Relaxed surfaces of Zr3ZnN (Cmcm)

Miller indices refer to the conventional cell with roughly a = 3.4 Å, b = 11.5 Å, c = 8.9 Å. A slab's termination, or an adsorbate's site, needn't be the most stable one. Unless it was free, the lattice is the bulk crystal's, which may come from another functional.

A (130) slab (6 N, 6 Zn and 18 Zr atoms), relaxed in RPBE:
30
Lattice="7.7067 0 0 0 8.9811 0 0 0 21.2594" pbc="T T F"
Zn 2.214 6.736 7.435
Zr 7.641 4.849 7.838
Zr 7.641 8.623 7.838
Zr 5.12 6.736 7.96
N 5.56 0.031 8.158
N 5.56 4.459 8.158
Zn 1.139 2.245 8.261
Zr 3.444 0.463 8.497
Zr 3.444 4.027 8.497
Zr 6.012 2.245 8.729
Zn 0.038 6.736 9.815
Zr 2.868 6.736 10.169
Zr 5.555 4.973 10.534
Zr 5.555 8.498 10.534
N 3.289 0 10.63
N 3.289 4.491 10.63
Zr 1.024 0.483 10.725
Zr 1.024 4.008 10.725
Zr 3.711 2.245 11.091
Zn 6.541 2.245 11.444
Zr 0.567 6.736 12.53
Zr 3.135 4.954 12.762
Zr 3.135 8.518 12.762
Zn 5.44 6.736 12.999
N 1.019 4.522 13.101
N 1.019 8.95 13.101
Zr 1.459 2.245 13.299
Zr 6.644 0.359 13.421
Zr 6.644 4.132 13.421
Zn 4.365 2.245 13.825

A (130) slab with H added as an adsorbate (1 H, 6 N, 6 Zn and 18 Zr atoms), relaxed in RPBE with the first 16 atoms held:
31
Lattice="7.7067 0 0 0 8.9811 0 0 0 21.2594" pbc="T T F"
Zn 2.214 6.736 6.185
Zr 7.641 4.849 6.588
Zr 7.641 8.623 6.588
Zr 5.12 6.736 6.71
N 5.56 0.031 6.908
N 5.56 4.459 6.908
Zn 1.139 2.245 7.011
Zr 3.444 0.463 7.247
Zr 3.444 4.027 7.247
Zr 6.012 2.245 7.479
Zn 0.038 6.736 8.565
Zr 2.868 6.736 8.919
Zr 5.555 4.973 9.284
Zr 5.555 8.498 9.284
N 3.289 0 9.38
N 3.289 4.491 9.38
Zr 1.026 0.484 9.475
Zr 1.026 4.007 9.475
Zr 3.713 2.245 9.827
Zn 6.535 2.245 10.187
Zr 0.613 6.736 11.321
Zr 3.132 4.977 11.522
Zr 3.132 8.495 11.522
Zn 5.486 6.736 11.7
N 0.997 0.01 11.83
N 0.997 4.48 11.83
Zr 1.471 2.245 12.041
Zr 6.623 0.356 12.15
Zr 6.623 4.134 12.15
H 2.416 6.736 12.43
Zn 4.37 2.245 12.544

A (130) slab with H added as an adsorbate (1 H, 6 N, 6 Zn and 18 Zr atoms), relaxed in RPBE with the first 16 atoms held:
31
Lattice="7.7067 0 0 0 8.9811 0 0 0 21.2594" pbc="T T F"
Zn 2.214 6.736 6.185
Zr 7.641 4.849 6.588
Zr 7.641 8.623 6.588
Zr 5.12 6.736 6.71
N 5.56 0.031 6.908
N 5.56 4.459 6.908
Zn 1.139 2.245 7.011
Zr 3.444 0.463 7.247
Zr 3.444 4.027 7.247
Zr 6.012 2.245 7.479
Zn 0.038 6.736 8.565
Zr 2.868 6.736 8.919
Zr 5.555 4.973 9.284
Zr 5.555 8.498 9.284
N 3.289 0 9.38
N 3.289 4.491 9.38
Zr 1.028 0.473 9.471
Zr 1.028 4.017 9.471
Zr 3.728 2.245 9.82
Zn 6.552 2.245 10.167
Zr 0.543 6.736 11.301
Zr 3.135 4.94 11.517
Zr 3.135 8.532 11.517
Zn 5.442 6.736 11.731
N 1.014 4.524 11.851
N 1.014 8.948 11.851
Zr 1.446 2.245 12.039
Zr 6.641 0.414 12.197
Zr 6.641 4.076 12.197
Zn 4.31 2.245 12.534
H 7.376 2.245 13.141

A (130) slab with OH added as an adsorbate (1 H, 6 N, 1 O, 6 Zn and 18 Zr atoms), relaxed in RPBE with the first 16 atoms held:
32
Lattice="7.7067 0 0 0 8.9811 0 0 0 21.2594" pbc="T T F"
Zn 2.214 6.736 6.185
Zr 7.641 4.849 6.588
Zr 7.641 8.623 6.588
Zr 5.12 6.736 6.71
N 5.56 0.031 6.908
N 5.56 4.459 6.908
Zn 1.139 2.245 7.011
Zr 3.444 0.463 7.247
Zr 3.444 4.027 7.247
Zr 6.012 2.245 7.479
Zn 0.038 6.736 8.565
Zr 2.868 6.736 8.919
Zr 5.555 4.973 9.284
Zr 5.555 8.498 9.284
N 3.289 0 9.38
N 3.289 4.491 9.38
Zr 1.033 0.485 9.466
Zr 1.033 4.005 9.466
Zr 3.717 2.245 9.823
Zn 6.539 2.245 10.173
Zr 0.65 6.736 11.338
Zr 3.147 4.965 11.534
Zr 3.147 8.507 11.534
Zn 5.565 6.736 11.636
N 0.998 0.051 11.805
N 0.998 4.44 11.805
Zr 1.49 2.245 12.042
Zr 6.633 0.362 12.133
Zr 6.633 4.128 12.133
Zn 4.379 2.245 12.544
O 2.45 6.736 12.812
H 2.293 6.735 13.769

A (130) slab with OH added as an adsorbate (1 H, 6 N, 1 O, 6 Zn and 18 Zr atoms), relaxed in RPBE with the first 16 atoms held:
32
Lattice="7.7067 0 0 0 8.9811 0 0 0 21.2594" pbc="T T F"
Zn 2.214 6.736 6.185
Zr 7.641 4.849 6.588
Zr 7.641 8.623 6.588
Zr 5.12 6.736 6.71
N 5.56 0.031 6.908
N 5.56 4.459 6.908
Zn 1.139 2.245 7.011
Zr 3.444 0.463 7.247
Zr 3.444 4.027 7.247
Zr 6.012 2.245 7.479
Zn 0.038 6.736 8.565
Zr 2.868 6.736 8.919
Zr 5.555 4.973 9.284
Zr 5.555 8.498 9.284
N 3.289 0 9.38
N 3.289 4.491 9.38
Zr 1.028 0.467 9.465
Zr 1.028 4.023 9.465
Zr 3.723 2.245 9.803
Zn 6.552 2.245 10.193
Zr 0.545 6.736 11.288
Zr 3.138 4.924 11.525
Zr 3.138 8.548 11.524
Zn 5.452 6.736 11.747
N 1.01 4.543 11.837
N 1.01 8.928 11.837
Zr 1.422 2.245 12.031
Zr 6.648 0.406 12.228
Zr 6.648 4.085 12.228
Zn 4.203 2.245 12.535
O 7.384 2.245 13.527
H 7.481 2.245 14.494

A (130) slab with OH added as an adsorbate (1 H, 6 N, 1 O, 6 Zn and 18 Zr atoms), relaxed in RPBE with the first 16 atoms held:
32
Lattice="7.7067 0 0 0 8.9811 0 0 0 21.2594" pbc="T T F"
Zn 2.214 6.736 6.185
Zr 7.641 4.849 6.588
Zr 7.641 8.623 6.588
Zr 5.12 6.736 6.71
N 5.56 0.031 6.908
N 5.56 4.459 6.908
Zn 1.139 2.245 7.011
Zr 3.444 0.463 7.247
Zr 3.444 4.027 7.247
Zr 6.012 2.245 7.479
Zn 0.038 6.736 8.565
Zr 2.868 6.736 8.919
Zr 5.555 4.973 9.284
Zr 5.555 8.498 9.284
N 3.289 0 9.38
N 3.289 4.491 9.38
Zr 1.019 0.496 9.479
Zr 1.028 4.007 9.474
Zr 3.703 2.242 9.814
Zn 6.53 2.286 10.231
Zr 0.583 6.737 11.291
Zr 3.145 4.947 11.506
Zr 3.141 8.525 11.512
Zn 5.454 6.728 11.682
N 1.053 4.522 11.845
N 1.026 8.947 11.856
Zr 1.475 2.238 12.034
Zr 6.648 0.363 12.149
Zn 4.361 2.227 12.518
Zr 6.713 4.15 12.489
O 6.697 4.396 14.426
H 6.76 4.609 15.362
